Relaxed structures from a DFT study of SiBrCl adsorbed on Si-terminated TaSi2(10-12)

They can include metastable forms and reference structures, such as a clean host or a free molecule. Learned potentials proposed many of the starting structures, and made any amorphous part.

A slab (BrClSi61Ta27), relaxed in rev-vdW-DF2 with the first 45 atoms held:
90
Lattice="14.3049 0 0 -4.6427 10.6756 0 0 0 25" pbc="T T F"
Si 10.787 1.638 6
Si 6.519 2.264 6.038
Si -0.298 5.197 6
Si 9.74 5.822 6.038
Si 2.923 8.755 6
Si -1.344 9.381 6.038
Si 13.721 0.529 6.488
Si 2.636 4.087 6.488
Si 5.857 7.646 6.488
Ta 8.317 0.564 6.88
Si 4.068 1.101 6.86
Ta 11.538 4.123 6.88
Si 7.289 4.66 6.86
Ta 0.454 7.681 6.88
Si 10.509 8.218 6.86
Ta 0.257 3.004 7.31
Ta 3.478 6.563 7.31
Ta 6.698 10.121 7.31
Ta 1.67 0.107 7.74
Ta 4.891 3.665 7.74
Ta 8.112 7.224 7.74
Si 9.069 3.049 7.759
Si -2.015 6.607 7.759
Si 1.205 10.166 7.759
Si 12.182 1.921 8.132
Si 1.098 5.48 8.132
Si 4.319 9.038 8.132
Si 6.761 2.045 8.581
Si 2.493 2.671 8.62
Si 9.981 5.604 8.581
Si 5.714 6.229 8.62
Si -1.103 9.162 8.581
Si 8.935 9.788 8.62
Si 9.695 0.936 9.069
Si -1.389 4.494 9.069
Si 1.831 8.053 9.069
Si 0.042 1.508 9.442
Si 3.263 5.067 9.442
Si 6.483 8.625 9.442
Ta 4.291 0.971 9.461
Ta 7.512 4.53 9.461
Ta 10.733 8.088 9.461
Ta 10.536 3.411 9.891
Ta -0.548 6.97 9.891
Ta 2.672 10.528 9.891
Ta 11.957 0.508 10.297
Si 5.045 3.446 10.312
Ta 0.864 4.069 10.296
Si 8.265 7.005 10.324
Ta 4.085 7.633 10.303
Si -2.812 10.569 10.313
Si 8.178 2.324 10.695
Si 11.407 5.887 10.697
Si 0.31 9.438 10.697
Si 12.767 3.083 11.17
Si 5.919 6.011 11.239
Si 1.692 6.643 11.173
Si 4.907 10.202 11.172
Si 2.705 2.461 11.258
Si 9.156 9.562 11.31
Si 5.651 1.367 11.715
Si 8.864 4.913 11.713
Si -2.261 8.489 11.789
Ta 0.276 1.433 12.014
Ta 3.508 4.971 12.024
Ta 6.713 8.533 12.019
Si 10.391 1.922 12.195
Si -0.657 5.465 12.179
Si 2.543 9.04 12.21
Ta 3.339 0.234 12.387
Ta 6.547 3.79 12.39
Ta 9.761 7.301 12.448
Ta 7.913 0.921 12.84
Ta 11.135 4.463 12.834
Ta 0.04 8.03 12.841
Si 12.179 0.273 12.937
Si 1.135 3.823 12.941
Si 4.352 7.39 12.949
Si 4.145 2.668 13.249
Si 7.332 6.229 13.25
Si -3.686 9.963 13.318
Si 12.752 2.632 13.583
Si 8.875 3.31 13.623
Si 1.679 6.207 13.578
Si -2.172 6.789 13.619
Si 4.904 9.771 13.58
Si 1.011 10.429 13.61
Si 9.698 8.326 14.829
Cl 8.055 9.059 15.911
Br -3.096 7.974 16.497

A slab (BrClSi61Ta27), relaxed in rev-vdW-DF2 with the first 45 atoms held:
90
Lattice="14.3049 0 0 -4.6427 10.6756 0 0 0 25" pbc="T T F"
Si 10.787 1.638 6
Si 6.519 2.264 6.038
Si -0.298 5.197 6
Si 9.74 5.822 6.038
Si 2.923 8.755 6
Si -1.344 9.381 6.038
Si 13.721 0.529 6.488
Si 2.636 4.087 6.488
Si 5.857 7.646 6.488
Ta 8.317 0.564 6.88
Si 4.068 1.101 6.86
Ta 11.538 4.123 6.88
Si 7.289 4.66 6.86
Ta 0.454 7.681 6.88
Si 10.509 8.218 6.86
Ta 0.257 3.004 7.31
Ta 3.478 6.563 7.31
Ta 6.698 10.121 7.31
Ta 1.67 0.107 7.74
Ta 4.891 3.665 7.74
Ta 8.112 7.224 7.74
Si 9.069 3.049 7.759
Si -2.015 6.607 7.759
Si 1.205 10.166 7.759
Si 12.182 1.921 8.132
Si 1.098 5.48 8.132
Si 4.319 9.038 8.132
Si 6.761 2.045 8.581
Si 2.493 2.671 8.62
Si 9.981 5.604 8.581
Si 5.714 6.229 8.62
Si -1.103 9.162 8.581
Si 8.935 9.788 8.62
Si 9.695 0.936 9.069
Si -1.389 4.494 9.069
Si 1.831 8.053 9.069
Si 0.042 1.508 9.442
Si 3.263 5.067 9.442
Si 6.483 8.625 9.442
Ta 4.291 0.971 9.461
Ta 7.512 4.53 9.461
Ta 10.733 8.088 9.461
Ta 10.536 3.411 9.891
Ta -0.548 6.97 9.891
Ta 2.672 10.528 9.891
Ta 11.947 0.514 10.299
Si 5.039 3.439 10.306
Ta 0.862 4.076 10.307
Si 8.261 7.016 10.31
Ta 4.082 7.632 10.294
Si -2.815 10.565 10.312
Si 8.184 2.329 10.695
Si 11.406 5.868 10.727
Si 0.317 9.444 10.693
Si 12.771 3.093 11.186
Si 5.919 6.019 11.225
Si 1.695 6.639 11.169
Si 9.135 9.571 11.231
Si 4.912 10.183 11.165
Si 2.704 2.462 11.259
Si 5.646 1.358 11.712
Si 8.863 4.951 11.729
Si -2.185 8.478 11.696
Ta 0.282 1.417 12.028
Ta 3.517 4.969 12.022
Ta 6.731 8.525 12.023
Si 10.443 1.89 12.194
Si -0.666 5.471 12.207
Si 2.542 9.027 12.199
Ta 3.333 0.235 12.389
Ta 6.539 3.791 12.366
Ta 9.804 7.367 12.392
Ta 7.906 0.878 12.827
Ta 0.067 8.037 12.843
Ta 11.125 4.477 12.92
Si 4.356 7.371 12.942
Si 12.225 0.228 12.958
Si 1.142 3.825 12.951
Si 4.154 2.672 13.248
Si -3.699 9.822 13.185
Si 7.314 6.238 13.31
Si 8.833 3.193 13.497
Si 12.76 2.614 13.58
Si 1.691 6.202 13.574
Si -2.152 6.896 13.594
Si 4.901 9.746 13.573
Si 1.01 10.424 13.618
Si 9.159 6.844 14.785
Br 10.344 4.994 15.74
Cl 8.543 7.888 16.466

A slab (BrClSi61Ta27), relaxed in rev-vdW-DF2 with the first 45 atoms held:
90
Lattice="14.3049 0 0 -4.6427 10.6756 0 0 0 25" pbc="T T F"
Si 10.787 1.638 6
Si 6.519 2.264 6.038
Si -0.298 5.197 6
Si 9.74 5.822 6.038
Si 2.923 8.755 6
Si -1.344 9.381 6.038
Si 13.721 0.529 6.488
Si 2.636 4.087 6.488
Si 5.857 7.646 6.488
Ta 8.317 0.564 6.88
Si 4.068 1.101 6.86
Ta 11.538 4.123 6.88
Si 7.289 4.66 6.86
Ta 0.454 7.681 6.88
Si 10.509 8.218 6.86
Ta 0.257 3.004 7.31
Ta 3.478 6.563 7.31
Ta 6.698 10.121 7.31
Ta 1.67 0.107 7.74
Ta 4.891 3.665 7.74
Ta 8.112 7.224 7.74
Si 9.069 3.049 7.759
Si -2.015 6.607 7.759
Si 1.205 10.166 7.759
Si 12.182 1.921 8.132
Si 1.098 5.48 8.132
Si 4.319 9.038 8.132
Si 6.761 2.045 8.581
Si 2.493 2.671 8.62
Si 9.981 5.604 8.581
Si 5.714 6.229 8.62
Si -1.103 9.162 8.581
Si 8.935 9.788 8.62
Si 9.695 0.936 9.069
Si -1.389 4.494 9.069
Si 1.831 8.053 9.069
Si 0.042 1.508 9.442
Si 3.263 5.067 9.442
Si 6.483 8.625 9.442
Ta 4.291 0.971 9.461
Ta 7.512 4.53 9.461
Ta 10.733 8.088 9.461
Ta 10.536 3.411 9.891
Ta -0.548 6.97 9.891
Ta 2.672 10.528 9.891
Ta 11.948 0.518 10.303
Si 5.046 3.442 10.31
Ta 0.865 4.068 10.304
Si 8.255 6.998 10.309
Ta 4.083 7.633 10.295
Si -2.814 10.56 10.31
Si 8.173 2.332 10.696
Si 11.397 5.865 10.734
Si 0.316 9.451 10.691
Si 12.772 3.093 11.182
Si 5.921 6.019 11.238
Si 1.7 6.635 11.164
Si 9.142 9.571 11.221
Si 4.914 10.195 11.168
Si 2.708 2.46 11.255
Si 5.643 1.367 11.718
Si 8.874 4.936 11.721
Si -2.211 8.475 11.727
Ta 0.289 1.416 12.02
Ta 3.515 4.967 12.021
Ta 6.723 8.524 12.016
Si 10.429 1.889 12.192
Si -0.656 5.464 12.207
Si 2.552 9.033 12.197
Ta 3.326 0.232 12.393
Ta 6.54 3.8 12.392
Ta 9.754 7.372 12.428
Ta 7.907 0.886 12.827
Ta 0.084 8.046 12.82
Ta 11.135 4.456 12.92
Si 4.359 7.367 12.938
Si 12.232 0.217 12.956
Si 1.153 3.822 12.95
Si -3.732 9.837 13.203
Si 4.136 2.67 13.255
Si 7.34 6.246 13.256
Si 8.834 3.217 13.514
Si 12.774 2.593 13.565
Si 1.7 6.21 13.566
Si -2.095 6.896 13.629
Si 4.876 9.73 13.571
Si 1.012 10.422 13.612
Si 10.177 7.1 14.894
Br 10.583 4.894 15.713
Cl 9.924 8.178 16.651

A slab (BrClSi61Ta27), relaxed in rev-vdW-DF2 with the first 45 atoms held:
90
Lattice="14.3049 0 0 -4.6427 10.6756 0 0 0 25" pbc="T T F"
Si 10.787 1.638 6
Si 6.519 2.264 6.038
Si -0.298 5.197 6
Si 9.74 5.822 6.038
Si 2.923 8.755 6
Si -1.344 9.381 6.038
Si 13.721 0.529 6.488
Si 2.636 4.087 6.488
Si 5.857 7.646 6.488
Ta 8.317 0.564 6.88
Si 4.068 1.101 6.86
Ta 11.538 4.123 6.88
Si 7.289 4.66 6.86
Ta 0.454 7.681 6.88
Si 10.509 8.218 6.86
Ta 0.257 3.004 7.31
Ta 3.478 6.563 7.31
Ta 6.698 10.121 7.31
Ta 1.67 0.107 7.74
Ta 4.891 3.665 7.74
Ta 8.112 7.224 7.74
Si 9.069 3.049 7.759
Si -2.015 6.607 7.759
Si 1.205 10.166 7.759
Si 12.182 1.921 8.132
Si 1.098 5.48 8.132
Si 4.319 9.038 8.132
Si 6.761 2.045 8.581
Si 2.493 2.671 8.62
Si 9.981 5.604 8.581
Si 5.714 6.229 8.62
Si -1.103 9.162 8.581
Si 8.935 9.788 8.62
Si 9.695 0.936 9.069
Si -1.389 4.494 9.069
Si 1.831 8.053 9.069
Si 0.042 1.508 9.442
Si 3.263 5.067 9.442
Si 6.483 8.625 9.442
Ta 4.291 0.971 9.461
Ta 7.512 4.53 9.461
Ta 10.733 8.088 9.461
Ta 10.536 3.411 9.891
Ta -0.548 6.97 9.891
Ta 2.672 10.528 9.891
Ta 11.948 0.513 10.304
Si 5.043 3.44 10.313
Ta 0.86 4.074 10.3
Si 8.265 7.001 10.311
Ta 4.085 7.634 10.301
Si -2.815 10.561 10.312
Si 8.18 2.328 10.702
Si 11.405 5.89 10.691
Si 0.312 9.442 10.698
Si 12.779 3.113 11.226
Si 1.693 6.641 11.171
Si 9.152 9.571 11.236
Si 4.913 10.2 11.179
Si 2.706 2.463 11.261
Si 5.918 6.016 11.255
Si 5.649 1.36 11.718
Si 8.863 4.928 11.714
Si -2.208 8.488 11.7
Ta 0.298 1.403 12.017
Ta 3.504 4.969 12.025
Ta 6.725 8.52 12.024
Si 10.421 1.921 12.216
Si -0.684 5.49 12.216
Si 2.537 9.044 12.208
Ta 3.325 0.235 12.388
Ta 6.541 3.793 12.387
Ta 9.769 7.356 12.381
Ta 7.916 0.912 12.843
Ta 0.047 8.036 12.848
Si 12.224 0.191 12.939
Si 1.131 3.826 12.936
Ta 11.128 4.508 12.873
Si 4.344 7.376 12.943
Si 4.152 2.664 13.247
Si 7.367 6.22 13.242
Si -3.725 9.787 13.235
Si 12.763 2.443 13.604
Si 8.852 3.307 13.585
Si 1.692 6.22 13.574
Si -2.226 6.904 13.63
Si 4.872 9.738 13.582
Si 1.001 10.432 13.625
Si 11.917 3.968 15.254
Br -0.64 4.839 16.389
Cl 10.883 2.86 16.685

A slab (BrClSi61Ta27), relaxed in rev-vdW-DF2 with the first 45 atoms held:
90
Lattice="14.3049 0 0 -4.6427 10.6756 0 0 0 25" pbc="T T F"
Si 10.787 1.638 6
Si 6.519 2.264 6.038
Si -0.298 5.197 6
Si 9.74 5.822 6.038
Si 2.923 8.755 6
Si -1.344 9.381 6.038
Si 13.721 0.529 6.488
Si 2.636 4.087 6.488
Si 5.857 7.646 6.488
Ta 8.317 0.564 6.88
Si 4.068 1.101 6.86
Ta 11.538 4.123 6.88
Si 7.289 4.66 6.86
Ta 0.454 7.681 6.88
Si 10.509 8.218 6.86
Ta 0.257 3.004 7.31
Ta 3.478 6.563 7.31
Ta 6.698 10.121 7.31
Ta 1.67 0.107 7.74
Ta 4.891 3.665 7.74
Ta 8.112 7.224 7.74
Si 9.069 3.049 7.759
Si -2.015 6.607 7.759
Si 1.205 10.166 7.759
Si 12.182 1.921 8.132
Si 1.098 5.48 8.132
Si 4.319 9.038 8.132
Si 6.761 2.045 8.581
Si 2.493 2.671 8.62
Si 9.981 5.604 8.581
Si 5.714 6.229 8.62
Si -1.103 9.162 8.581
Si 8.935 9.788 8.62
Si 9.695 0.936 9.069
Si -1.389 4.494 9.069
Si 1.831 8.053 9.069
Si 0.042 1.508 9.442
Si 3.263 5.067 9.442
Si 6.483 8.625 9.442
Ta 4.291 0.971 9.461
Ta 7.512 4.53 9.461
Ta 10.733 8.088 9.461
Ta 10.536 3.411 9.891
Ta -0.548 6.97 9.891
Ta 2.672 10.528 9.891
Ta 11.948 0.519 10.304
Si 5.046 3.443 10.309
Ta 0.865 4.069 10.305
Si 8.255 6.997 10.31
Ta 4.083 7.633 10.294
Si -2.814 10.56 10.31
Si 8.173 2.332 10.695
Si 11.396 5.864 10.736
Si 0.316 9.452 10.689
Si 12.771 3.094 11.185
Si 5.92 6.019 11.241
Si 1.7 6.636 11.163
Si 9.142 9.572 11.223
Si 4.914 10.195 11.167
Si 2.707 2.46 11.254
Si 5.643 1.367 11.716
Si 8.874 4.932 11.72
Si -2.212 8.476 11.726
Ta 0.288 1.417 12.022
Ta 3.514 4.967 12.021
Ta 6.723 8.524 12.017
Si 10.428 1.892 12.191
Si -0.658 5.465 12.207
Si 2.553 9.033 12.196
Ta 3.325 0.232 12.394
Ta 6.54 3.799 12.392
Ta 9.753 7.37 12.428
Ta 7.907 0.888 12.825
Ta 0.086 8.05 12.817
Ta 11.13 4.458 12.927
Si 4.358 7.368 12.938
Si 12.231 0.22 12.955
Si 1.152 3.824 12.951
Si -3.733 9.834 13.206
Si 4.136 2.67 13.254
Si 7.346 6.245 13.256
Si 8.832 3.216 13.519
Si 12.773 2.598 13.57
Si 1.703 6.213 13.565
Si -2.084 6.903 13.627
Si 4.878 9.733 13.57
Si 1.013 10.424 13.611
Si 10.179 6.996 14.882
Cl 10.573 4.942 15.577
Br 9.879 8.108 16.808
